Relaxed point defects in SiGe3Nb8Te16 (P-1)

Each is one defect in a periodic cell, named by the atoms that it adds and removes. Nearby atoms may have rearranged, and its site needn't be the most stable one. Unless it was free, the lattice is the bulk crystal's, which may come from another functional.

Nb in place of one Si atom (Ge6Nb17SiTe32, charge +1), relaxed in r2SCAN+rVV10:
56
Lattice="-5.7107 -10.0568 0.0038 -5.6877 2.4452 -9.7781 3.6811 -7.5858 -9.7774" pbc="T T T"
Te -6.369 -13.046 -18.273
Te -4.162 -7.01 -17.195
Nb -2.764 -4.514 -16.817
Te -0.608 -6.362 -16.335
Nb -2.216 -8.833 -15.859
Te -7.188 -12.815 -15.023
Ge -2.938 -6.353 -14.716
Te -4.364 -9.885 -14.282
Nb -3.654 -3.883 -13.539
Te -8.205 -9.331 -13.43
Te -0.727 -9.218 -13.441
Te -5.301 -6.348 -13.172
Nb -3.135 -8.056 -12.498
Te -1.631 -5.664 -12.31
Te -4.245 -13.251 -12.179
Te -6.085 -3.295 -12.193
Nb -2.744 -10.836 -11.973
Nb -4.579 -0.895 -11.998
Te -0.581 -12.582 -11.315
Te -2.423 -2.61 -11.316
Te -5.139 -9.652 -11.01
Nb -4.059 -5.093 -10.942
Nb -2.284 -14.922 -10.767
Te -9.009 -9.086 -10.182
Te -1.54 -8.983 -10.184
Ge -2.952 -12.517 -9.755
Si -3.857 -7.595 -9.777
Ge -4.767 -2.662 -9.797
Te -6.175 -6.204 -9.371
Te 1.289 -6.102 -9.378
Nb -5.437 -0.24 -8.785
Nb -3.655 -10.095 -8.611
Te -2.575 -5.536 -8.544
Te -5.291 -12.581 -8.237
Te -7.13 -2.602 -8.243
Nb -3.135 -14.303 -7.562
Nb -4.971 -4.352 -7.583
Te -1.632 -11.899 -7.361
Te -3.475 -1.933 -7.381
Te -6.084 -9.526 -7.245
Nb -4.579 -7.134 -7.057
Te -2.414 -8.842 -6.38
Te -6.987 -5.972 -6.113
Te 0.5 -5.873 -6.132
Nb -4.061 -11.31 -6.015
Te -3.351 -5.307 -5.272
Ge -3.868 -13.85 -4.89
Ge -5.698 -3.802 -4.889
Ge -4.778 -8.837 -4.839
Te -0.53 -2.389 -4.543
Nb -5.5 -6.356 -3.694
Te -7.103 -8.834 -3.204
Nb -4.944 -10.695 -2.759
Te -3.56 -8.19 -2.348
Te -1.345 -2.143 -1.286
Nb -5.707 -10.034 -0.03

Nb in place of one Si atom (Ge6Nb17SiTe32, charge -1), relaxed in r2SCAN+rVV10:
56
Lattice="-5.7107 -10.0568 0.0038 -5.6877 2.4452 -9.7781 3.6811 -7.5858 -9.7774" pbc="T T T"
Te -6.431 -13.129 -18.307
Te -4.214 -7.069 -17.117
Nb -2.743 -4.618 -16.883
Te -0.589 -6.403 -16.248
Nb -2.221 -8.858 -15.835
Te -7.207 -12.898 -15.08
Ge -2.02 -11.382 -14.661
Ge -2.942 -6.362 -14.721
Te -4.372 -9.896 -14.274
Te -8.141 -9.43 -13.468
Nb -3.661 -3.901 -13.536
Te -0.724 -9.22 -13.431
Te -5.306 -6.356 -13.153
Nb -3.139 -8.052 -12.494
Te -1.639 -5.666 -12.298
Te -4.308 -13.196 -12.214
Te -6.106 -3.322 -12.19
Nb -2.748 -10.828 -11.972
Nb -4.579 -0.946 -12.01
Te -0.537 -12.509 -11.329
Te -2.419 -2.628 -11.308
Te -5.149 -9.63 -11.001
Nb -4.065 -5.089 -10.932
Nb -2.333 -14.707 -10.756
Te -9.105 -9.063 -10.194
Te -1.546 -8.962 -10.171
Si -3.866 -7.583 -9.769
Ge -4.795 -2.604 -9.783
Ge -2.975 -12.424 -9.709
Te -6.186 -6.199 -9.366
Te 1.353 -6.143 -9.383
Nb -5.485 -0.124 -8.692
Nb -3.671 -10.071 -8.59
Te -2.582 -5.531 -8.534
Te -7.132 -2.594 -8.252
Te -5.302 -12.586 -8.242
Nb -3.144 -14.326 -7.581
Nb -4.978 -4.341 -7.589
Te -1.639 -11.915 -7.361
Te -3.489 -1.918 -7.401
Te -6.102 -9.524 -7.229
Nb -4.595 -7.135 -7.049
Te -2.429 -8.834 -6.364
Te 0.536 -5.951 -6.169
Te -7.001 -5.961 -6.107
Nb -4.064 -11.338 -6.025
Te -3.362 -5.31 -5.266
Ge 1.838 -3.84 -4.926
Ge -4.792 -8.838 -4.83
Te -0.558 -2.49 -4.601
Nb -5.521 -6.316 -3.675
Te -7.067 -8.862 -3.096
Nb -4.885 -10.813 -2.95
Te -3.647 -8.24 -2.274
Te -1.286 -2.097 -1.256
Nb -5.652 -9.749 -0.58

Nb in place of one Te atom (Ge6Nb17Si2Te31, charge +1), relaxed in r2SCAN+rVV10:
56
Lattice="-5.7107 -10.0568 0.0038 -5.6877 2.4452 -9.7781 3.6811 -7.5858 -9.7774" pbc="T T T"
Te -6.328 -13.161 -18.192
Te -4.253 -7.066 -17.104
Nb -2.716 -4.673 -16.869
Te -0.592 -6.437 -16.157
Nb -2.255 -8.879 -15.837
Te -7.233 -12.876 -15.061
Ge -3.003 -6.396 -14.698
Te -4.419 -9.958 -14.282
Nb -3.691 -3.87 -13.567
Te -8.241 -9.288 -13.452
Te -0.782 -9.25 -13.419
Te -5.339 -6.335 -13.191
Nb -3.204 -8.111 -12.507
Nb -3.515 -16.473 -12.31
Te -4.16 -13.63 -12.268
Te -1.687 -5.704 -12.328
Te -6.094 -3.227 -12.202
Nb -2.803 -10.923 -11.999
Nb -4.609 -0.797 -11.969
Te -0.547 -12.534 -11.363
Te -2.462 -2.601 -11.341
Te -5.197 -9.72 -11.034
Nb -4.094 -5.092 -10.973
Nb -1.992 -15.037 -10.818
Te -9.035 -9.052 -10.171
Te -1.6 -9.023 -10.208
Ge -2.908 -12.595 -9.778
Si -3.915 -7.618 -9.807
Ge -4.801 -2.571 -9.813
Si -11.25 -7.592 -9.735
Te -6.212 -6.183 -9.423
Te 1.432 -6.138 -9.437
Nb -3.703 -10.11 -8.631
Te -2.606 -5.564 -8.6
Nb -5.504 -0.055 -8.644
Te -5.284 -12.606 -8.276
Te -7.15 -2.553 -8.297
Nb -4.99 -4.324 -7.653
Nb -3.105 -14.344 -7.621
Te -1.664 -11.9 -7.391
Te -3.504 -1.906 -7.415
Te -6.138 -9.539 -7.256
Nb -4.621 -7.135 -7.093
Te -2.522 -8.865 -6.385
Te -6.984 -5.944 -6.166
Te 0.537 -5.915 -6.219
Nb -4.094 -11.292 -6.036
Te -3.328 -5.271 -5.384
Ge -5.708 -3.823 -4.918
Ge 1.797 -3.772 -4.917
Ge -5.142 -8.786 -4.735
Te -0.535 -2.211 -4.459
Nb -5.418 -6.331 -3.771
Nb -4.899 -10.449 -2.689
Te -3.356 -8.078 -2.569
Te -1.298 -1.937 -1.273

Nb in place of one Te atom (Ge6Nb17Si2Te31, charge -1), relaxed in r2SCAN+rVV10:
56
Lattice="-5.7107 -10.0568 0.0038 -5.6877 2.4452 -9.7781 3.6811 -7.5858 -9.7774" pbc="T T T"
Te -6.359 -13.124 -18.232
Te -4.203 -7.073 -17.051
Nb -2.686 -4.656 -16.845
Te -0.527 -6.415 -16.112
Nb -2.2 -8.876 -15.803
Te -7.218 -12.832 -15.056
Ge -2.94 -6.377 -14.679
Te -4.384 -9.935 -14.269
Nb -3.654 -3.862 -13.544
Te -8.29 -9.266 -13.406
Te -0.735 -9.261 -13.38
Te -5.289 -6.328 -13.174
Nb -3.521 -16.212 -12.877
Nb -3.157 -8.103 -12.487
Te -1.623 -5.699 -12.31
Te -4.22 -13.498 -12.236
Te -6.068 -3.24 -12.173
Nb -2.781 -10.933 -11.98
Nb -4.607 -0.793 -11.936
Te -0.583 -12.613 -11.309
Te -2.426 -2.584 -11.33
Te -5.175 -9.705 -11.038
Nb -4.045 -5.082 -10.955
Nb -2.104 -15.163 -10.909
Te -1.574 -9.048 -10.186
Te -9.025 -9.04 -10.148
Ge -2.939 -12.647 -9.778
Si -3.882 -7.622 -9.793
Ge -4.757 -2.564 -9.79
Si -11.26 -7.578 -9.746
Te -6.178 -6.172 -9.421
Te 1.425 -6.192 -9.415
Nb -3.695 -10.129 -8.634
Te -2.569 -5.556 -8.575
Nb -5.448 -0.063 -8.606
Te -5.314 -12.626 -8.25
Te -7.107 -2.548 -8.266
Nb -3.136 -14.346 -7.602
Nb -4.955 -4.325 -7.638
Te -1.675 -11.911 -7.366
Te -3.456 -1.91 -7.391
Te -6.137 -9.532 -7.296
Nb -4.59 -7.144 -7.103
Te -2.483 -8.875 -6.426
Te -6.975 -5.95 -6.167
Te 0.554 -5.946 -6.194
Nb -4.101 -11.282 -6.034
Te -3.321 -5.275 -5.365
Ge -5.681 -3.823 -4.901
Ge 1.798 -3.756 -4.893
Ge -5.099 -8.844 -4.823
Te -0.569 -2.171 -4.417
Nb -5.452 -6.354 -3.77
Nb -5.01 -10.402 -2.632
Te -3.394 -8.102 -2.601
Te -1.268 -2.028 -1.179

Si in place of one Nb atom (Ge6Nb15Si3Te32, charge +1), loosely relaxed in r2SCAN+rVV10:
56
Lattice="-5.7107 -10.0568 0.0038 -5.6877 2.4452 -9.7781 3.6811 -7.5858 -9.7774" pbc="T T T"
Te -6.283 -13.222 -18.42
Te -4.224 -6.947 -17.044
Nb -2.784 -4.405 -16.856
Te -0.633 -6.278 -16.205
Nb -2.222 -8.796 -15.802
Te -7.186 -12.853 -14.925
Ge -2.94 -6.291 -14.675
Ge -3.843 -1.367 -14.65
Te -4.378 -9.865 -14.272
Nb -3.652 -3.868 -13.509
Te -0.724 -9.22 -13.413
Te -8.291 -9.268 -13.31
Te -5.29 -6.34 -13.119
Nb -3.14 -8.06 -12.457
Te -1.635 -5.673 -12.255
Te -4.249 -13.281 -12.214
Te -6.064 -3.26 -12.111
Nb -2.748 -10.852 -12.008
Nb -4.595 -0.826 -11.894
Te -0.573 -12.605 -11.351
Te -2.434 -2.596 -11.245
Nb -2.207 -15.116 -10.976
Te -5.14 -9.695 -10.998
Nb -4.045 -5.104 -10.914
Te -1.561 -9.053 -10.155
Te -9.096 -9.015 -10.129
Ge -2.92 -12.604 -9.894
Si -2.037 -17.604 -9.792
Si -3.854 -7.631 -9.772
Ge -4.776 -2.556 -9.74
Te 1.322 -6.285 -9.541
Te -6.162 -6.187 -9.384
Nb -3.658 -10.23 -8.603
Nb -5.515 -0.011 -8.612
Te -2.568 -5.558 -8.534
Te -5.206 -12.76 -8.153
Te -7.129 -2.513 -8.23
Si -3.015 -14.419 -8.09
Nb -4.964 -4.304 -7.597
Te -3.487 -1.85 -7.363
Te -1.71 -12.124 -7.323
Te -6.07 -9.601 -7.291
Nb -4.582 -7.155 -7.09
Te -2.423 -8.937 -6.424
Te -6.99 -5.937 -6.178
Te 0.464 -5.911 -6.03
Nb -4.079 -11.38 -5.941
Te -3.344 -5.295 -5.327
Ge -4.785 -8.856 -4.904
Ge -5.701 -3.772 -4.921
Te -0.528 -2.315 -4.392
Nb -5.504 -6.309 -3.773
Te -7.139 -8.775 -3.409
Nb -4.999 -10.518 -2.676
Te -3.483 -8.109 -2.552
Te -1.307 -2.058 -1.202

Si in place of one Nb atom (Ge6Nb15Si3Te32, charge -1), loosely relaxed in r2SCAN+rVV10:
56
Lattice="-5.7107 -10.0568 0.0038 -5.6877 2.4452 -9.7781 3.6811 -7.5858 -9.7774" pbc="T T T"
Te -6.239 -13.225 -18.423
Te -4.216 -6.942 -17.048
Nb -2.772 -4.396 -16.869
Te -0.631 -6.276 -16.2
Nb -2.229 -8.793 -15.797
Te -7.17 -12.851 -14.927
Ge -9.546 -11.41 -14.652
Ge -2.943 -6.281 -14.675
Te -4.393 -9.862 -14.267
Nb -3.645 -3.858 -13.503
Te -0.733 -9.209 -13.401
Te -8.265 -9.249 -13.316
Te -5.293 -6.324 -13.115
Nb -3.149 -8.063 -12.456
Te -4.259 -13.284 -12.221
Te -1.642 -5.667 -12.248
Te -6.064 -3.248 -12.116
Nb -2.761 -10.858 -12.011
Nb -4.576 -0.814 -11.912
Te -0.577 -12.595 -11.353
Te -2.42 -2.582 -11.245
Nb -2.223 -15.086 -10.951
Te -5.151 -9.692 -10.988
Nb -4.047 -5.09 -10.906
Te -1.574 -9.059 -10.151
Te -9.08 -9.016 -10.137
Ge -2.933 -12.59 -9.886
Si -2.026 -17.588 -9.787
Si -3.859 -7.63 -9.762
Ge -4.769 -2.551 -9.75
Te 1.292 -6.325 -9.561
Te -6.17 -6.195 -9.383
Nb -3.665 -10.25 -8.596
Nb -5.501 -0.016 -8.613
Te -2.566 -5.548 -8.531
Si -3.013 -14.446 -8.165
Te -5.213 -12.779 -8.163
Te -7.127 -2.51 -8.23
Nb -4.966 -4.315 -7.605
Te -3.494 -1.853 -7.355
Te -1.709 -12.137 -7.335
Te -6.083 -9.625 -7.275
Nb -4.585 -7.163 -7.096
Te -2.416 -8.956 -6.419
Te -6.99 -5.948 -6.176
Te 0.468 -5.912 -6.028
Nb -4.086 -11.369 -5.931
Te -3.347 -5.3 -5.331
Ge -4.783 -8.859 -4.898
Ge -5.704 -3.775 -4.918
Te -0.545 -2.312 -4.391
Nb -5.502 -6.327 -3.773
Te -7.14 -8.782 -3.386
Nb -4.991 -10.517 -2.667
Te -3.488 -8.103 -2.53
Te -1.289 -2.068 -1.209

Te in place of one Nb atom (Ge6Nb15Si2Te33, charge +1), loosely relaxed in r2SCAN+rVV10:
56
Lattice="-5.7107 -10.0568 0.0038 -5.6877 2.4452 -9.7781 3.6811 -7.5858 -9.7774" pbc="T T T"
Te -6.425 -13.118 -18.318
Te -4.249 -7.051 -17.066
Nb -2.735 -4.66 -16.863
Te -0.58 -6.374 -16.195
Nb -2.227 -8.841 -15.809
Te -7.235 -12.89 -15.064
Ge -2.014 -11.367 -14.66
Ge -2.945 -6.355 -14.681
Ge -3.853 -1.339 -14.623
Te -4.381 -9.918 -14.254
Te -5.427 -6.426 -13.454
Te -8.267 -9.228 -13.377
Te -0.73 -9.241 -13.399
Nb -3.681 -3.833 -13.43
Nb -3.141 -8.067 -12.51
Te -1.384 -5.666 -12.5
Te -4.236 -13.279 -12.163
Te -6.141 -3.114 -12.194
Nb -2.764 -10.853 -11.947
Nb -4.578 -0.819 -11.947
Te -0.603 -12.604 -11.292
Te -2.394 -2.446 -11.305
Te -3.927 -5.597 -11.097
Te -5.158 -9.657 -10.993
Nb -2.222 -15.104 -10.925
Te -1.551 -9.001 -10.159
Te -9.092 -8.99 -10.137
Si -2.04 -17.623 -9.768
Ge -2.94 -12.636 -9.758
Ge -4.764 -2.603 -9.773
Si -3.866 -7.833 -9.564
Te 1.356 -6.148 -9.387
Te -6.213 -6.194 -9.293
Nb -3.652 -10.209 -8.602
Nb -5.51 -0.04 -8.619
Te -2.566 -5.535 -8.447
Te -5.305 -12.637 -8.207
Te -7.141 -2.51 -8.237
Nb -3.132 -14.359 -7.585
Nb -4.98 -4.24 -7.563
Te -1.627 -11.963 -7.353
Te -3.488 -1.829 -7.368
Te -6.071 -9.546 -7.246
Nb -4.58 -7.093 -7.054
Te -2.421 -8.873 -6.42
Te -6.998 -5.907 -6.17
Te 0.574 -5.914 -6.131
Nb -4.064 -11.314 -5.993
Te -3.323 -5.239 -5.299
Ge -4.767 -8.809 -4.87
Te -0.518 -2.266 -4.463
Nb -5.497 -6.307 -3.742
Te -7.124 -8.765 -3.372
Nb -4.982 -10.503 -2.686
Te -3.481 -8.089 -2.493
Te -1.303 -2.029 -1.218

Te in place of one Nb atom (Ge6Nb15Si2Te33, charge -1), loosely relaxed in r2SCAN+rVV10:
56
Lattice="-5.7107 -10.0568 0.0038 -5.6877 2.4452 -9.7781 3.6811 -7.5858 -9.7774" pbc="T T T"
Te -6.417 -13.121 -18.329
Te -4.237 -7.069 -17.093
Nb -2.73 -4.661 -16.884
Te -0.576 -6.397 -16.219
Nb -2.231 -8.86 -15.81
Te -7.207 -12.88 -15.098
Ge -2.023 -11.385 -14.665
Ge -2.942 -6.382 -14.715
Te -4.377 -9.925 -14.232
Te -5.438 -6.438 -13.495
Nb -3.645 -3.861 -13.542
Te -0.748 -9.261 -13.387
Te -8.272 -9.244 -13.384
Nb -3.147 -8.053 -12.49
Te -1.344 -5.678 -12.549
Te -6.129 -3.125 -12.212
Te -4.239 -13.282 -12.146
Nb -2.775 -10.85 -11.92
Nb -4.582 -0.823 -11.949
Te -0.608 -12.605 -11.278
Te -3.906 -5.429 -11.271
Te -2.394 -2.449 -11.326
Te -5.164 -9.644 -10.988
Nb -2.223 -15.105 -10.918
Te -9.083 -9.006 -10.145
Te -1.567 -8.995 -10.148
Ge -4.761 -2.636 -9.784
Ge -2.949 -12.62 -9.75
Si -3.879 -7.746 -9.611
Te 1.357 -6.154 -9.4
Te -6.173 -6.243 -9.27
Nb -3.67 -10.173 -8.606
Nb -5.498 -0.089 -8.629
Te -2.599 -5.608 -8.439
Te -5.317 -12.624 -8.223
Te -7.141 -2.553 -8.234
Nb -3.136 -14.356 -7.6
Nb -4.982 -4.296 -7.546
Te -1.635 -11.944 -7.357
Te -3.486 -1.876 -7.357
Te -6.084 -9.542 -7.237
Nb -4.595 -7.127 -6.988
Te -2.427 -8.871 -6.414
Te 0.557 -5.917 -6.171
Te -7.013 -5.952 -6.12
Nb -4.068 -11.328 -6.006
Te -3.329 -5.266 -5.257
Ge -4.766 -8.828 -4.855
Ge 1.832 -3.784 -4.876
Te -0.517 -2.277 -4.464
Nb -5.499 -6.308 -3.718
Te -7.124 -8.773 -3.362
Nb -4.983 -10.511 -2.681
Te -3.478 -8.096 -2.481
Te -1.303 -2.048 -1.22
Si 0 -0.002 -0.002
